Relaxed crystal structures

ErSiO (R-3m), relaxed in HSE06:
{"group": "R-3m", "cell": {"a": 3.743, "c": 24.712}, "sites": [["Er", "6c", 0, 0, 0.2234], ["Si", "6c", 0, 0, 0.3532], ["O", "6c", 0, 0, 0.1317]]}
